Relaxed structures: Ti5AlSb2

One point defect at a time was put into Ti5AlSb2: Al vacancy; Ti-on-Al antisite. The perfect cell has 32 atoms. Its lattice was held, and the atoms relaxed.

Ti5AlSb2 (C2/c), relaxed in r2SCAN:
{"group": "C2/c", "cell": {"a": 11.683, "b": 10.457, "c": 5.21, "beta": 116.48}, "sites": [["Al", "4e", 0, 0, 0.25], ["Sb", "8f", 0.1632, 0.3368, 0.6632], ["Ti", "4e", 0, 0.4999, 0.25], ["Ti", "8f", 0.0759, 0.2182, 0.0758], ["Ti", "8f", 0.2182, 0.0759, 0.7181]]}

Ti5AlSb2 (C2/c), relaxed in PBEsol:
{"group": "C2/c", "cell": {"a": 11.592, "b": 10.385, "c": 5.15, "beta": 116.38}, "sites": [["Al", "4e", 0, 0, 0.75], ["Sb", "8f", 0.1638, 0.3362, 0.6638], ["Ti", "4e", 0, 0.4999, 0.75], ["Ti", "8f", 0.0756, 0.2188, 0.0756], ["Ti", "8f", 0.2188, 0.0756, 0.719]]}

A neutral Al vacancy in Ti5AlSb2 (C2/c), 32-atom cell, relaxed in r2SCAN:
{"group": "C2", "cell": {"a": 11.683, "b": 10.457, "c": 10.42, "beta": 116.48}, "sites": [["Al", "2b", 0, 0.0003, 0.5], ["Al", "4c", 0.002, 0.0001, 0.2472], ["Sb", "4c", 0.1634, 0.6638, 0.456], ["Sb", "4c", 0.1636, 0.3366, 0.7085], ["Sb", "4c", 0.1639, 0.6635, 0.9568], ["Sb", "4c", 0.1639, 0.3358, 0.2047], ["Ti", "2a", 0, 0.5004, 0], ["Ti", "2b", 0, 0.4997, 0.5], ["Ti", "4c", 0.001, 0.4996, 0.2491], ["Ti", "4c", 0.0746, 0.2168, 0.9145], ["Ti", "4c", 0.0749, 0.7819, 0.1594], ["Ti", "4c", 0.0751, 0.7824, 0.6651], ["Ti", "4c", 0.0754, 0.2185, 0.4112], ["Ti", "4c", 0.2155, 0.9255, 0.9858], ["Ti", "4c", 0.2171, 0.0751, 0.7366], ["Ti", "4c", 0.2189, 0.9246, 0.4838], ["Ti", "4c", 0.2199, 0.0754, 0.2337]]}

A neutral Al vacancy in Ti5AlSb2 (C2/c), 32-atom cell, relaxed in PBEsol:
{"group": "C2", "cell": {"a": 11.592, "b": 10.385, "c": 10.3, "beta": 116.38}, "sites": [["Al", "2b", 0, 0.0002, 0.5], ["Al", "4c", 0.0019, 0.0001, 0.2445], ["Sb", "4c", 0.1637, 0.336, 0.7079], ["Sb", "4c", 0.1641, 0.6644, 0.4563], ["Sb", "4c", 0.1641, 0.6638, 0.957], ["Sb", "4c", 0.1647, 0.3356, 0.2058], ["Ti", "2a", 0, 0.4999, 0], ["Ti", "2b", 0, 0.5003, 0.5], ["Ti", "4c", 0.0009, 0.4996, 0.2493], ["Ti", "4c", 0.0745, 0.7822, 0.6653], ["Ti", "4c", 0.0746, 0.2182, 0.915], ["Ti", "4c", 0.0752, 0.2185, 0.4108], ["Ti", "4c", 0.0752, 0.7808, 0.1591], ["Ti", "4c", 0.2169, 0.9253, 0.9871], ["Ti", "4c", 0.2171, 0.0749, 0.7371], ["Ti", "4c", 0.2189, 0.9251, 0.4832], ["Ti", "4c", 0.221, 0.0753, 0.2334]]}

A neutral Ti-on-Al antisite in Ti5AlSb2 (C2/c), 32-atom cell, relaxed in r2SCAN:
32
Lattice="-5.2285 5.2285 -2.6051 -5.2285 -5.2285 -2.6051 0 0 10.4203" pbc="T T T"
Ti -6.026 -2.933 -2.626
Ti -8.192 -0.786 -2.579
Sb -6.923 1.706 -2.61
Al -5.226 -5.227 -1.326
Ti -5.214 -0.001 -1.299
Ti -4.437 -2.964 0.03
Sb -6.93 -1.695 -0.001
Ti -2.291 -0.807 -0.018
Ti -8.199 0.795 -0.029
Sb -3.508 1.702 -0.004
Ti -6.013 2.962 0.028
Ti -5.228 0.015 1.303
Ti -6.02 -2.964 2.575
Sb -3.527 -1.695 2.606
Ti -8.166 -0.807 2.623
Ti -2.258 0.795 2.635
Sb -6.949 1.702 2.609
Ti -4.444 2.962 2.577
Ti -5.243 -0.001 3.904
Ti 0 0 3.908
Ti -4.431 -2.933 5.231
Sb -6.94 -1.714 5.208
Ti -2.265 -0.786 5.184
Ti -8.162 0.796 5.188
Sb -3.534 1.706 5.215
Ti -6.03 2.936 5.227
Ti -5.228 -0.015 6.513
Al -0.002 0.001 6.536
Sb -3.517 -1.714 7.817
Ti -2.295 0.796 7.838
Ti -4.427 2.936 7.799
Al 0 0 9.118

A neutral Ti-on-Al antisite in Ti5AlSb2 (C2/c), 32-atom cell, relaxed in PBEsol:
32
Lattice="-5.1924 5.1924 -2.5751 -5.1924 -5.1924 -2.5751 0 0 10.3003" pbc="T T T"
Al -10.382 0.001 -3.885
Ti -5.98 -2.906 -2.591
Sb -6.882 1.7 -2.579
Ti -8.13 -0.778 -2.546
Ti -5.177 0 -1.285
Ti -4.409 -2.938 0.032
Sb -6.888 -1.69 -0.001
Ti -2.282 -0.798 -0.014
Ti -8.137 0.786 -0.029
Sb -3.477 1.697 -0.002
Ti -5.969 2.935 0.027
Ti -5.192 0.015 1.288
Ti -5.975 -2.938 2.543
Ti -4.416 2.935 2.548
Sb -3.497 -1.69 2.576
Ti -8.103 -0.798 2.589
Ti -2.248 0.786 2.604
Sb -6.908 1.697 2.578
Ti -5.208 0 3.86
Ti 0 0 3.863
Sb -6.9 -1.708 5.149
Ti -2.255 -0.778 5.121
Ti -8.099 0.788 5.13
Ti -4.405 -2.906 5.166
Sb -3.503 1.7 5.154
Ti -5.985 2.909 5.165
Ti -5.192 -0.015 6.438
Al -0.002 0.001 6.46
Sb -3.485 -1.708 7.726
Ti -2.286 0.788 7.745
Ti -4.4 2.909 7.711
Al 0 0.001 9.013
